Relaxed structures from a DFT study of these cases:
- dicarbonyl(cyclopentadienyl)cobalt adsorbed on Cu2O(100) with 5.6 bridging OH per nm² (a model of copper's native oxide)
- the reaction CoCp(CO)2 → Co(C5H5)(CO)* + CO (CoCp(CO)2 = dicarbonyl(cyclopentadienyl)cobalt) on Cu2O(100) with 5.6 bridging OH per nm² (a model of copper's native oxide)
- the reaction CoCp(CO)2 → C7H4CoO2* + H* (by C-H scission; CoCp(CO)2 = dicarbonyl(cyclopentadienyl)cobalt) on Cu2O(100) with 5.6 bridging OH per nm² (a model of copper's native oxide)
- the reaction O-H* + CoCp(CO)2 → O-Co(CO)2* + CpH (CoCp(CO)2 = dicarbonyl(cyclopentadienyl)cobalt) on Cu2O(100) with 5.6 bridging OH per nm² (a model of copper's native oxide)

They can include metastable forms and reference structures, such as a clean host or a free molecule. Learned potentials proposed many of the starting structures, and made any amorphous part.

A slab (C2CoCu64H15O42), relaxed in r2SCAN+rVV10 with the first 56 atoms held:
124
Lattice="11.9648 0 0 0 11.9648 0 0 0 30" pbc="T T F"
H 2.984 0.804 6.008
H 8.967 0.816 6.012
H 5.975 3.802 6.002
H 11.955 3.81 6.005
H 2.991 6.791 6.003
H 8.97 6.787 6
H -0.001 9.783 6.015
H 5.982 9.79 6.003
O 5.976 2.989 6.521
O 11.957 2.994 6.521
O 2.989 5.976 6.522
O 8.971 5.975 6.521
O 5.98 8.975 6.521
O 11.962 8.967 6.53
O 2.984 11.954 6.526
O 8.966 11.963 6.525
Cu 1.565 0.014 7.71
Cu 4.402 0.014 7.711
Cu 7.549 0.019 7.712
Cu 10.384 0.017 7.71
Cu 1.411 3.013 7.706
Cu 4.558 3.011 7.706
Cu 7.394 3.013 7.707
Cu 10.54 3.014 7.707
Cu 1.57 6.001 7.706
Cu 4.406 5.999 7.708
Cu 7.552 5.999 7.706
Cu 10.388 6.001 7.708
Cu 1.416 8.988 7.714
Cu 4.563 8.997 7.706
Cu 7.397 8.995 7.708
Cu 10.542 8.988 7.713
O 5.975 0.001 8.656
O 2.984 2.988 8.651
O 8.967 2.99 8.653
O 5.98 5.982 8.652
O 11.962 5.983 8.652
O 2.992 8.972 8.655
O 8.968 8.971 8.656
O 11.957 11.963 8.655
Cu 2.983 1.487 9.714
Cu 5.978 1.505 9.71
Cu 8.969 1.488 9.714
Cu 11.958 1.503 9.708
Cu 2.985 4.491 9.708
Cu 5.98 4.481 9.716
Cu 8.97 4.493 9.71
Cu 11.96 4.482 9.714
Cu 2.989 7.469 9.715
Cu 5.978 7.486 9.708
Cu 8.969 7.469 9.718
Cu 11.961 7.485 9.71
Cu 2.986 10.476 9.71
Cu 5.977 10.464 9.718
Cu 8.969 10.476 9.71
Cu 11.958 10.46 9.715
O 0.01 2.987 10.787
O 5.96 2.99 10.788
O 3.002 5.978 10.788
O 8.963 5.979 10.791
O 5.996 8.97 10.795
O 11.956 8.971 10.792
O 2.961 11.96 10.788
O 8.948 11.963 10.793
Cu 7.441 11.941 11.849
Cu 1.467 0.006 11.858
Cu 10.427 0.005 11.883
Cu 1.491 2.963 11.876
Cu 4.477 2.967 11.873
Cu 7.458 3.002 11.852
Cu 10.479 2.98 11.851
Cu 1.511 5.916 11.859
Cu 10.458 5.928 11.859
Cu 4.487 5.978 11.874
Cu 7.478 5.983 11.876
Cu 1.474 8.956 11.874
Cu 4.497 8.952 11.862
Cu 7.483 8.975 11.885
Cu 10.454 8.971 11.85
Cu 4.45 11.935 11.862
O 11.94 0.004 12.93
O 2.986 2.944 12.946
O 8.972 3.007 12.895
O 0.005 5.86 12.907
O 5.984 5.982 12.944
O 2.985 8.916 12.912
O 5.945 11.924 12.922
O 8.988 8.99 12.952
Cu 8.756 1.454 13.84
Cu 11.944 7.463 13.792
Cu 0.087 10.35 13.804
Cu 2.934 1.372 13.889
Cu 5.908 1.543 13.859
Cu 11.908 1.545 13.921
Cu 11.923 4.324 13.908
Cu 5.926 4.402 13.876
Cu 2.98 4.515 13.893
Cu 8.948 4.561 13.87
Cu 2.964 7.352 13.875
Cu 8.962 7.396 13.871
Cu 5.971 7.543 13.909
Cu 5.955 10.366 13.897
Cu 2.906 10.476 13.869
Cu 8.826 10.548 13.932
O 11.85 8.887 14.878
O 8.455 0.059 14.999
O 5.817 2.969 15.037
O 2.795 11.899 15.039
O 11.782 2.94 15.119
O 2.889 5.939 15.06
O 8.877 5.976 15.052
O 5.868 8.957 15.084
H 6.582 2.956 15.625
H 3.656 5.953 15.645
H 9.644 5.964 15.637
H 9.108 0.076 15.71
H 0.561 2.932 15.733
H 6.616 8.962 15.697
H 3.534 11.877 15.659
Co 10.93 9.92 15.938
C 9.469 9.341 16.58
C 10.899 11.321 16.933
O 8.442 9.003 16.993
O 10.93 0.273 17.629

A slab (C2CoCu64H15O42), relaxed in r2SCAN+rVV10 with the first 56 atoms held:
124
Lattice="11.9648 0 0 0 11.9648 0 0 0 30" pbc="T T F"
H 2.984 0.804 6.008
H 8.967 0.816 6.012
H 5.975 3.802 6.002
H 11.955 3.81 6.005
H 2.991 6.791 6.003
H 8.97 6.787 6
H -0.001 9.783 6.015
H 5.982 9.79 6.003
O 5.976 2.989 6.521
O 11.957 2.994 6.521
O 2.989 5.976 6.522
O 8.971 5.975 6.521
O 5.98 8.975 6.521
O 11.962 8.967 6.53
O 2.984 11.954 6.526
O 8.966 11.963 6.525
Cu 1.565 0.014 7.71
Cu 4.402 0.014 7.711
Cu 7.549 0.019 7.712
Cu 10.384 0.017 7.71
Cu 1.411 3.013 7.706
Cu 4.558 3.011 7.706
Cu 7.394 3.013 7.707
Cu 10.54 3.014 7.707
Cu 1.57 6.001 7.706
Cu 4.406 5.999 7.708
Cu 7.552 5.999 7.706
Cu 10.388 6.001 7.708
Cu 1.416 8.988 7.714
Cu 4.563 8.997 7.706
Cu 7.397 8.995 7.708
Cu 10.542 8.988 7.713
O 5.975 0.001 8.656
O 2.984 2.988 8.651
O 8.967 2.99 8.653
O 5.98 5.982 8.652
O 11.962 5.983 8.652
O 2.992 8.972 8.655
O 8.968 8.971 8.656
O 11.957 11.963 8.655
Cu 2.983 1.487 9.714
Cu 5.978 1.505 9.71
Cu 8.969 1.488 9.714
Cu 11.958 1.503 9.708
Cu 2.985 4.491 9.708
Cu 5.98 4.481 9.716
Cu 8.97 4.493 9.71
Cu 11.96 4.482 9.714
Cu 2.989 7.469 9.715
Cu 5.978 7.486 9.708
Cu 8.969 7.469 9.718
Cu 11.961 7.485 9.71
Cu 2.986 10.476 9.71
Cu 5.977 10.464 9.718
Cu 8.969 10.476 9.71
Cu 11.958 10.46 9.715
O 5.986 2.99 10.788
O 11.958 2.99 10.789
O 2.989 5.977 10.792
O 8.962 5.979 10.794
O 5.983 8.971 10.79
O 11.949 8.97 10.786
O 2.988 11.962 10.793
O 8.959 11.96 10.791
Cu 4.468 8.968 11.835
Cu 10.423 8.968 11.8
Cu 1.49 0.021 11.862
Cu 10.456 0.025 11.85
Cu 1.488 2.986 11.864
Cu 4.498 2.986 11.864
Cu 7.468 2.986 11.872
Cu 10.468 2.985 11.868
Cu 10.46 5.944 11.85
Cu 1.491 5.952 11.862
Cu 4.484 5.974 11.87
Cu 7.487 5.986 11.883
Cu 1.479 8.968 11.851
Cu 7.445 8.964 11.906
Cu 7.484 11.949 11.88
Cu 4.483 11.961 11.871
O 11.946 0.057 12.918
O 2.997 2.984 12.918
O 8.966 2.983 12.932
O 11.948 5.917 12.921
O 5.99 5.988 12.936
O 2.976 8.968 12.905
O 8.972 8.961 12.928
O 5.989 11.949 12.937
Cu 0.083 7.508 13.845
Cu 0.082 10.429 13.838
Cu 2.955 1.423 13.878
Cu 9.02 1.417 13.886
Cu 5.972 1.559 13.878
Cu 11.953 1.606 13.904
Cu 5.972 4.413 13.878
Cu 11.956 4.366 13.904
Cu 2.955 4.546 13.876
Cu 9.031 4.547 13.887
Cu 2.91 7.395 13.86
Cu 5.774 7.554 13.866
Cu 5.777 10.383 13.868
Cu 2.912 10.542 13.861
Cu 9.149 7.454 13.981
Cu 9.131 10.474 13.976
O 0.325 8.97 14.871
O 2.823 0.001 15.04
O 5.913 2.986 15.048
O 2.821 5.97 15.037
O 5.523 8.968 15.017
O 9.008 0.004 15.064
O 11.902 2.986 15.131
O 9.032 5.958 15.068
H 6.694 2.986 15.614
H 3.567 5.998 15.647
Co 10.669 8.97 15.638
H 3.57 11.938 15.649
H 9.764 0.029 15.664
H 0.74 2.984 15.667
H 9.791 5.926 15.664
H 6.21 8.965 15.698
C 9.022 8.94 16.108
O 7.953 8.922 16.562
C 11.143 9.08 17.271
O 11.422 9.157 18.382

A slab (C6CoCu64H21O41), relaxed in r2SCAN+rVV10 with the first 56 atoms held:
133
Lattice="11.9648 0 0 0 11.9648 0 0 0 30" pbc="T T F"
H 2.984 0.804 6.008
H 8.967 0.816 6.012
H 5.975 3.802 6.002
H 11.955 3.81 6.005
H 2.991 6.791 6.003
H 8.97 6.787 6
H -0.001 9.783 6.015
H 5.982 9.79 6.003
O 5.976 2.989 6.521
O 11.957 2.994 6.521
O 2.989 5.976 6.522
O 8.971 5.975 6.521
O 5.98 8.975 6.521
O 11.962 8.967 6.53
O 2.984 11.954 6.526
O 8.966 11.963 6.525
Cu 1.565 0.014 7.71
Cu 4.402 0.014 7.711
Cu 7.549 0.019 7.712
Cu 10.384 0.017 7.71
Cu 1.411 3.013 7.706
Cu 4.558 3.011 7.706
Cu 7.394 3.013 7.707
Cu 10.54 3.014 7.707
Cu 1.57 6.001 7.706
Cu 4.406 5.999 7.708
Cu 7.552 5.999 7.706
Cu 10.388 6.001 7.708
Cu 1.416 8.988 7.714
Cu 4.563 8.997 7.706
Cu 7.397 8.995 7.708
Cu 10.542 8.988 7.713
O 5.975 0.001 8.656
O 2.984 2.988 8.651
O 8.967 2.99 8.653
O 5.98 5.982 8.652
O 11.962 5.983 8.652
O 2.992 8.972 8.655
O 8.968 8.971 8.656
O 11.957 11.963 8.655
Cu 2.983 1.487 9.714
Cu 5.978 1.505 9.71
Cu 8.969 1.488 9.714
Cu 11.958 1.503 9.708
Cu 2.985 4.491 9.708
Cu 5.98 4.481 9.716
Cu 8.97 4.493 9.71
Cu 11.96 4.482 9.714
Cu 2.989 7.469 9.715
Cu 5.978 7.486 9.708
Cu 8.969 7.469 9.718
Cu 11.961 7.485 9.71
Cu 2.986 10.476 9.71
Cu 5.977 10.464 9.718
Cu 8.969 10.476 9.71
Cu 11.958 10.46 9.715
O 0.014 2.99 10.784
O 5.967 2.991 10.795
O 3.006 5.976 10.787
O 8.974 5.978 10.794
O 5.972 8.97 10.794
O 11.95 8.97 10.791
O 3.01 11.962 10.787
O 8.953 11.962 10.791
Cu 7.478 2.989 11.844
Cu 10.479 2.994 11.847
Cu 10.457 11.955 11.848
Cu 4.484 0.001 11.883
Cu 1.501 2.995 11.868
Cu 4.487 2.99 11.887
Cu 1.542 5.98 11.895
Cu 4.473 5.965 11.894
Cu 7.486 5.981 11.874
Cu 10.483 5.993 11.851
Cu 1.483 8.973 11.857
Cu 4.484 8.967 11.871
Cu 7.465 8.963 11.867
Cu 10.461 8.964 11.87
Cu 1.517 11.959 11.854
Cu 7.47 11.952 11.878
O 8.979 2.991 12.906
O 0.021 6.005 12.915
O 5.986 5.975 12.942
O 2.979 8.959 12.926
O 8.962 8.962 12.935
O 0.007 11.949 12.892
O 2.989 3.003 12.95
O 5.976 11.951 12.954
Cu 9.013 1.412 13.849
Cu 11.905 4.398 13.81
Cu 2.982 7.353 13.833
Cu 2.964 1.404 13.86
Cu 11.949 1.543 13.857
Cu 6.125 1.564 13.878
Cu 6.133 4.407 13.883
Cu 3.02 4.563 13.939
Cu 9.048 4.561 13.866
Cu 9.024 7.395 13.889
Cu 6.027 7.542 13.89
Cu 0.03 7.584 13.855
Cu 0.02 10.403 13.873
Cu 5.999 10.374 13.892
Cu 2.979 10.533 13.872
Cu 8.998 10.54 13.873
O 8.985 0.001 15.047
O 11.811 2.972 14.994
O 6.233 2.986 15.059
O 3.241 6.011 15.143
O 9.036 5.971 15.058
O 5.981 8.953 15.077
O 11.92 8.991 15.052
O 2.938 11.954 15.056
H 4.173 6.072 15.396
H 7.102 2.977 15.481
H 0.639 3.11 15.541
H 9.799 0.002 15.567
H 9.849 5.977 15.584
H 0.719 8.984 15.642
H 6.789 8.96 15.604
H 3.743 11.95 15.589
H 4.092 2.612 16.033
Co 2.332 4.894 16.539
C 0.786 5.589 16.455
O 11.68 6.046 16.524
C 3.588 3.19 16.793
H 1.638 2.16 17.087
H 5.114 4.763 17.225
C 2.307 2.973 17.332
C 4.148 4.335 17.458
C 2.073 3.996 18.321
C 3.247 4.804 18.435
H 1.174 4.101 18.909
H 3.397 5.631 19.109

A slab (C6CoCu64H21O41), relaxed in r2SCAN+rVV10 with the first 56 atoms held:
133
Lattice="11.9648 0 0 0 11.9648 0 0 0 30" pbc="T T F"
H 2.984 0.804 6.008
H 8.967 0.816 6.012
H 5.975 3.802 6.002
H 11.955 3.81 6.005
H 2.991 6.791 6.003
H 8.97 6.787 6
H -0.001 9.783 6.015
H 5.982 9.79 6.003
O 5.976 2.989 6.521
O 11.957 2.994 6.521
O 2.989 5.976 6.522
O 8.971 5.975 6.521
O 5.98 8.975 6.521
O 11.962 8.967 6.53
O 2.984 11.954 6.526
O 8.966 11.963 6.525
Cu 1.565 0.014 7.71
Cu 4.402 0.014 7.711
Cu 7.549 0.019 7.712
Cu 10.384 0.017 7.71
Cu 1.411 3.013 7.706
Cu 4.558 3.011 7.706
Cu 7.394 3.013 7.707
Cu 10.54 3.014 7.707
Cu 1.57 6.001 7.706
Cu 4.406 5.999 7.708
Cu 7.552 5.999 7.706
Cu 10.388 6.001 7.708
Cu 1.416 8.988 7.714
Cu 4.563 8.997 7.706
Cu 7.397 8.995 7.708
Cu 10.542 8.988 7.713
O 5.975 0.001 8.656
O 2.984 2.988 8.651
O 8.967 2.99 8.653
O 5.98 5.982 8.652
O 11.962 5.983 8.652
O 2.992 8.972 8.655
O 8.968 8.971 8.656
O 11.957 11.963 8.655
Cu 2.983 1.487 9.714
Cu 5.978 1.505 9.71
Cu 8.969 1.488 9.714
Cu 11.958 1.503 9.708
Cu 2.985 4.491 9.708
Cu 5.98 4.481 9.716
Cu 8.97 4.493 9.71
Cu 11.96 4.482 9.714
Cu 2.989 7.469 9.715
Cu 5.978 7.486 9.708
Cu 8.969 7.469 9.718
Cu 11.961 7.485 9.71
Cu 2.986 10.476 9.71
Cu 5.977 10.464 9.718
Cu 8.969 10.476 9.71
Cu 11.958 10.46 9.715
O 0.014 2.99 10.784
O 5.965 2.991 10.795
O 3.005 5.976 10.787
O 8.974 5.978 10.794
O 5.971 8.97 10.794
O 11.95 8.97 10.791
O 3.007 11.962 10.787
O 8.953 11.962 10.79
Cu 7.475 2.99 11.843
Cu 10.478 2.994 11.846
Cu 10.457 11.955 11.849
Cu 1.5 2.993 11.87
Cu 4.486 2.987 11.888
Cu 1.54 5.98 11.894
Cu 4.472 5.964 11.894
Cu 7.485 5.981 11.873
Cu 10.482 5.992 11.851
Cu 1.482 8.972 11.857
Cu 4.482 8.969 11.871
Cu 7.464 8.964 11.867
Cu 10.461 8.963 11.87
Cu 1.516 11.958 11.855
Cu 4.481 11.963 11.883
Cu 7.469 11.952 11.876
O 8.977 2.99 12.905
O 0.02 6.004 12.915
O 5.985 5.977 12.941
O 2.978 8.96 12.927
O 8.962 8.963 12.934
O 0.006 11.948 12.894
O 2.988 2.995 12.951
O 5.975 11.95 12.951
Cu 9.006 1.411 13.848
Cu 11.9 4.395 13.808
Cu 2.982 7.355 13.832
Cu 2.966 1.399 13.866
Cu 11.944 1.541 13.858
Cu 6.112 1.564 13.876
Cu 6.122 4.407 13.88
Cu 3.026 4.557 13.938
Cu 9.042 4.56 13.864
Cu 9.02 7.395 13.888
Cu 6.021 7.544 13.889
Cu 0.028 7.582 13.856
Cu 0.018 10.402 13.875
Cu 5.993 10.373 13.891
Cu 2.979 10.534 13.875
Cu 8.992 10.54 13.873
O 8.975 0.001 15.047
O 11.802 2.971 14.994
O 6.218 2.986 15.057
O 3.236 6.009 15.138
O 9.026 5.97 15.055
O 5.971 8.954 15.078
O 11.917 8.99 15.053
O 2.94 11.951 15.063
H 4.165 6.075 15.397
H 7.086 2.977 15.481
H 0.63 3.112 15.542
H 9.787 0.003 15.57
H 9.839 5.975 15.584
H 0.715 8.983 15.643
H 6.778 8.962 15.607
H 3.746 11.946 15.595
H 4.085 2.615 16.041
C 0.776 5.591 16.445
Co 2.321 4.896 16.535
O 11.67 6.05 16.512
C 3.577 3.193 16.797
H 1.628 2.162 17.083
H 5.099 4.77 17.233
C 2.294 2.976 17.331
C 4.132 4.34 17.463
C 2.054 4.001 18.317
C 3.226 4.81 18.435
H 1.152 4.105 18.901
H 3.37 5.64 19.107

A slab (C7CoCu64H21O42), relaxed in r2SCAN+rVV10 with the first 56 atoms held:
135
Lattice="11.9648 0 0 0 11.9648 0 0 0 30" pbc="T T F"
H 2.984 0.804 6.008
H 8.967 0.816 6.012
H 5.975 3.802 6.002
H 11.955 3.81 6.005
H 2.991 6.791 6.003
H 8.97 6.787 6
H 5.982 9.79 6.003
H 11.963 9.783 6.015
O 5.976 2.989 6.521
O 11.957 2.994 6.521
O 2.989 5.976 6.522
O 8.971 5.975 6.521
O 5.98 8.975 6.521
O 11.962 8.967 6.53
O 2.984 11.954 6.526
O 8.966 11.963 6.525
Cu 1.565 0.014 7.71
Cu 4.402 0.014 7.711
Cu 7.549 0.019 7.712
Cu 10.384 0.017 7.71
Cu 1.411 3.013 7.706
Cu 4.558 3.011 7.706
Cu 7.394 3.013 7.707
Cu 10.54 3.014 7.707
Cu 1.57 6.001 7.707
Cu 4.406 5.999 7.709
Cu 7.552 5.999 7.706
Cu 10.388 6.001 7.708
Cu 1.416 8.988 7.714
Cu 4.563 8.997 7.707
Cu 7.397 8.995 7.708
Cu 10.542 8.988 7.713
O 5.975 0.001 8.656
O 2.984 2.989 8.651
O 8.967 2.991 8.653
O 5.98 5.982 8.652
O 11.962 5.983 8.652
O 2.992 8.972 8.655
O 8.968 8.971 8.656
O 11.957 11.963 8.655
Cu 2.983 1.487 9.713
Cu 5.978 1.505 9.71
Cu 8.969 1.488 9.714
Cu 11.959 1.503 9.708
Cu 2.985 4.491 9.708
Cu 5.98 4.481 9.716
Cu 8.97 4.493 9.71
Cu 11.96 4.482 9.714
Cu 2.989 7.469 9.715
Cu 5.978 7.486 9.708
Cu 8.969 7.469 9.718
Cu 11.961 7.485 9.71
Cu 2.986 10.476 9.71
Cu 5.977 10.463 9.717
Cu 8.969 10.476 9.71
Cu 11.958 10.46 9.715
O 5.961 2.994 10.795
O 11.927 2.989 10.785
O 3.041 5.978 10.789
O 8.942 5.976 10.795
O 6.01 8.975 10.793
O 11.869 8.97 10.791
O 3.073 11.963 10.792
O 8.955 11.955 10.784
Cu 1.467 2.988 11.838
Cu 4.451 3.012 11.839
Cu 1.517 5.97 11.817
Cu 10.48 5.961 11.792
Cu 1.435 8.968 11.807
Cu 4.475 8.987 11.806
Cu 10.482 11.917 11.814
Cu 1.55 11.956 11.824
Cu 4.555 0.089 11.896
Cu 7.503 0.053 11.911
Cu 7.455 2.976 11.862
Cu 10.434 3.01 11.868
Cu 4.516 5.968 11.896
Cu 7.451 5.99 11.856
Cu 7.453 8.891 11.932
Cu 10.388 8.876 11.894
O 2.956 8.992 12.837
O 2.962 3.014 12.909
O 8.937 2.959 12.914
O 0.003 5.92 12.862
O 0.033 11.936 12.861
O 6.04 0.191 13.011
O 6.01 6.003 12.983
O 8.925 8.764 13.025
Cu 9.166 1.314 13.729
Cu 2.89 1.428 13.847
Cu 0.002 1.553 13.81
Cu 0.081 4.349 13.81
Cu 2.878 7.432 13.814
Cu 11.957 7.492 13.818
Cu 0.004 10.349 13.8
Cu 9.138 10.406 13.826
Cu 2.887 10.558 13.811
Cu 5.696 10.55 13.831
Cu 5.715 1.753 13.949
Cu 2.874 4.587 13.864
Cu 9.081 7.12 13.888
Cu 5.716 7.616 13.852
Cu 5.785 4.541 14.08
Cu 8.081 3.511 14.564
O 9.284 5.459 14.771
O 5.311 9.1 14.907
O 9.247 11.873 14.939
O 11.912 2.96 15.029
O 2.69 6.03 15.003
O 11.898 8.924 14.985
O 2.75 11.963 15.019
O 5.177 3.123 15.093
H 10.104 5.318 15.263
H 10.094 11.864 15.402
H 0.719 8.917 15.545
H 0.739 2.933 15.581
C 7.874 7.592 15.646
H 3.512 11.95 15.61
H 3.383 6.051 15.677
H 5.9 9.137 15.672
Co 7.662 5.841 15.791
H 5.646 3.054 15.945
O 7.94 8.685 16.054
H 9.657 3.029 16.162
H 7.838 1.107 16.431
C 6.105 6.049 16.435
C 8.63 3.169 16.5
C 7.742 2.12 16.797
O 5.047 6.232 16.87
C 8.162 4.355 17.223
H 8.856 5.104 17.608
C 6.75 2.603 17.694
C 7.023 3.927 17.987
H 5.925 2.024 18.085
H 6.457 4.559 18.657

A slab (C7CoCu64H21O42), relaxed in r2SCAN+rVV10 with the first 56 atoms held:
135
Lattice="11.9648 0 0 0 11.9648 0 0 0 30" pbc="T T F"
H 2.984 0.804 6.008
H 8.967 0.816 6.012
H 5.975 3.802 6.002
H 11.955 3.81 6.005
H 2.991 6.791 6.003
H 8.97 6.787 6
H 5.982 9.79 6.003
H 11.963 9.783 6.015
O 5.976 2.989 6.521
O 11.957 2.994 6.521
O 2.989 5.976 6.522
O 8.971 5.975 6.521
O 5.98 8.975 6.521
O 11.962 8.967 6.53
O 2.984 11.954 6.526
O 8.966 11.963 6.525
Cu 1.565 0.014 7.71
Cu 4.402 0.014 7.711
Cu 7.549 0.019 7.712
Cu 10.384 0.017 7.71
Cu 1.411 3.013 7.706
Cu 4.558 3.011 7.706
Cu 7.394 3.013 7.707
Cu 10.54 3.014 7.707
Cu 1.57 6.001 7.707
Cu 4.406 5.999 7.709
Cu 7.552 5.999 7.706
Cu 10.388 6.001 7.708
Cu 1.416 8.988 7.714
Cu 4.563 8.997 7.707
Cu 7.397 8.995 7.708
Cu 10.542 8.988 7.713
O 5.975 0.001 8.656
O 2.984 2.989 8.651
O 8.967 2.991 8.653
O 5.98 5.982 8.652
O 11.962 5.983 8.652
O 2.992 8.972 8.655
O 8.968 8.971 8.656
O 11.957 11.963 8.655
Cu 2.983 1.487 9.713
Cu 5.978 1.505 9.71
Cu 8.969 1.488 9.714
Cu 11.959 1.503 9.708
Cu 2.985 4.491 9.708
Cu 5.98 4.481 9.716
Cu 8.97 4.493 9.71
Cu 11.96 4.482 9.714
Cu 2.989 7.469 9.715
Cu 5.978 7.486 9.708
Cu 8.969 7.469 9.718
Cu 11.961 7.485 9.71
Cu 2.986 10.476 9.71
Cu 5.977 10.463 9.717
Cu 8.969 10.476 9.71
Cu 11.958 10.46 9.715
O 6.066 2.99 10.793
O 11.946 2.997 10.782
O 2.897 5.977 10.788
O 8.999 5.974 10.796
O 6.033 8.969 10.79
O 11.934 8.971 10.794
O 2.951 11.963 10.787
O 8.951 11.959 10.794
Cu 1.508 3.025 11.814
Cu 4.542 2.988 11.824
Cu 4.426 5.975 11.809
Cu 7.466 5.958 11.81
Cu 1.508 8.981 11.791
Cu 4.509 8.973 11.819
Cu 7.442 11.933 11.84
Cu 4.457 11.956 11.84
Cu 10.444 0.006 11.861
Cu 7.547 2.891 11.898
Cu 10.496 2.928 11.911
Cu 10.445 6.05 11.93
Cu 1.415 6.063 11.889
Cu 7.508 8.975 11.897
Cu 10.443 8.954 11.855
Cu 1.458 11.935 11.87
O 5.945 5.952 12.841
O 11.925 0.019 12.915
O 3.024 3.004 12.86
O 2.995 9.021 12.862
O 5.953 11.927 12.91
O 9.033 2.786 13.011
O 11.918 6.171 13.022
O 9.003 8.945 12.982
Cu 0.19 1.663 13.731
Cu 2.992 1.423 13.811
Cu 5.882 1.548 13.847
Cu 5.878 4.385 13.813
Cu 8.695 4.392 13.831
Cu 0.16 4.529 13.826
Cu 2.988 4.591 13.799
Cu 2.975 7.448 13.817
Cu 5.87 7.51 13.818
Cu 3.073 10.593 13.81
Cu 8.717 7.33 13.852
Cu 0.102 7.815 13.886
Cu 5.866 10.355 13.867
Cu 8.707 1.225 13.951
Cu 8.778 10.406 14.079
Cu 11.074 11.436 14.569
O 0.312 9.481 14.755
O 0.267 3.066 14.945
O 8.319 5.845 14.906
O 2.938 0.016 15.03
O 5.741 2.979 15.018
O 2.9 6.015 14.983
O 5.684 8.912 15.007
O 8.171 11.821 15.097
H 1.132 9.62 15.248
H 1.114 3.077 15.408
H 3.73 0.044 15.582
H 6.503 2.991 15.61
H 3.675 6.023 15.558
C 10.883 7.345 15.648
H 8.907 5.806 15.671
H 6.378 8.891 15.68
Co 10.66 9.095 15.781
H 8.642 11.889 15.948
O 10.951 6.254 16.064
H 0.692 11.898 16.164
H 10.831 1.847 16.444
C 9.105 8.884 16.429
C 11.632 11.753 16.505
C 10.739 0.832 16.808
O 8.048 8.701 16.868
C 11.172 10.564 17.229
H 11.869 9.814 17.607
C 9.754 0.343 17.707
C 10.034 10.985 17.998
H 8.927 0.918 18.104
H 9.474 10.35 18.669

A slab (C7CoCu64H21O42), relaxed in r2SCAN+rVV10 with the first 56 atoms held:
135
Lattice="11.9648 0 0 0 11.9648 0 0 0 30" pbc="T T F"
H 2.984 0.804 6.008
H 8.967 0.816 6.012
H 5.975 3.802 6.002
H 11.955 3.81 6.005
H 2.991 6.791 6.003
H 8.97 6.787 6
H -0.001 9.783 6.015
H 5.982 9.79 6.003
O 5.976 2.989 6.521
O 11.957 2.994 6.521
O 2.989 5.976 6.522
O 8.971 5.975 6.521
O 5.98 8.975 6.521
O 11.962 8.967 6.53
O 2.984 11.954 6.526
O 8.966 11.963 6.525
Cu 1.565 0.014 7.71
Cu 4.402 0.014 7.711
Cu 7.549 0.019 7.712
Cu 10.384 0.017 7.71
Cu 1.411 3.013 7.706
Cu 4.558 3.011 7.706
Cu 7.394 3.013 7.707
Cu 10.54 3.014 7.707
Cu 1.57 6.001 7.706
Cu 4.406 5.999 7.708
Cu 7.552 5.999 7.706
Cu 10.388 6.001 7.708
Cu 1.416 8.988 7.714
Cu 4.563 8.997 7.706
Cu 7.397 8.995 7.708
Cu 10.542 8.988 7.713
O 5.975 0.001 8.656
O 2.984 2.988 8.651
O 8.967 2.99 8.653
O 5.98 5.982 8.652
O 11.962 5.983 8.652
O 2.992 8.972 8.655
O 8.968 8.971 8.656
O 11.957 11.963 8.655
Cu 2.983 1.487 9.714
Cu 5.978 1.505 9.71
Cu 8.969 1.488 9.714
Cu 11.958 1.503 9.708
Cu 2.985 4.491 9.708
Cu 5.98 4.481 9.716
Cu 8.97 4.493 9.71
Cu 11.96 4.482 9.714
Cu 2.989 7.469 9.715
Cu 5.978 7.486 9.708
Cu 8.969 7.469 9.718
Cu 11.961 7.485 9.71
Cu 2.986 10.476 9.71
Cu 5.977 10.464 9.717
Cu 8.969 10.476 9.71
Cu 11.958 10.46 9.715
O 5.957 2.991 10.79
O 11.948 2.988 10.782
O 2.975 5.975 10.791
O 9.021 5.976 10.8
O 5.956 8.971 10.781
O 11.94 8.973 10.796
O 2.98 11.963 10.793
O 9.017 11.962 10.788
Cu 4.498 0.002 11.835
Cu 7.458 3.013 11.85
Cu 10.445 3.008 11.841
Cu 7.511 11.962 11.838
Cu 1.469 2.979 11.862
Cu 4.466 2.993 11.867
Cu 1.496 6.047 11.881
Cu 4.466 5.963 11.869
Cu 7.517 5.963 11.866
Cu 10.527 6.043 11.876
Cu 4.467 8.948 11.853
Cu 7.442 8.916 11.851
Cu 10.44 8.95 11.871
Cu 1.476 8.983 11.863
Cu 1.509 11.888 11.898
Cu 10.508 11.889 11.869
O 2.965 2.989 12.929
O 8.953 3.031 12.914
O 5.99 5.959 12.9
O 2.979 8.948 12.926
O 8.925 8.869 12.924
O 6.009 11.962 12.892
O 0.038 6.172 12.987
O 0.02 11.791 12.967
Cu 11.933 4.486 13.749
Cu 8.98 1.426 13.809
Cu 11.906 1.463 13.788
Cu 6.028 1.575 13.84
Cu 5.995 10.373 13.823
Cu 3.176 10.54 13.817
Cu 8.93 10.477 13.809
Cu 3.097 1.41 13.857
Cu 6.013 4.404 13.869
Cu 2.859 4.567 13.862
Cu 9.148 4.572 13.897
Cu 9.137 7.323 13.896
Cu 2.926 7.372 13.869
Cu 5.96 7.519 13.858
Cu 11.955 7.856 13.851
Cu 11.818 10.265 14.05
O 11.753 2.978 14.813
O 8.945 11.932 14.94
O 5.999 2.982 15.044
O 5.924 8.955 15.019
O 3.229 11.941 15.018
O 2.747 5.973 15.088
O 9.341 5.951 15.113
H 9.784 11.883 15.426
H 4.089 0.01 15.458
H 10.254 5.909 15.451
C 11.945 8.971 15.467
H 0.381 2.995 15.574
H 6.813 2.98 15.563
H 6.722 8.952 15.563
H 3.508 5.94 15.68
H 1.065 5.858 15.892
H 2.133 9.429 15.96
H 9.836 8.613 16.143
O 0.178 5.747 16.289
C 1.144 9.174 16.321
C 10.875 8.759 16.406
C 0.648 0.092 16.819
O 1.183 1.107 16.87
H 0.122 6.456 16.939
Co 11.709 10.587 16.897
C 10.38 11.407 17.623
C 11.387 8.728 17.75
C 0.812 8.974 17.695
O 9.523 11.929 18.183
H 1.487 9.042 18.534
H 10.8 8.573 18.644
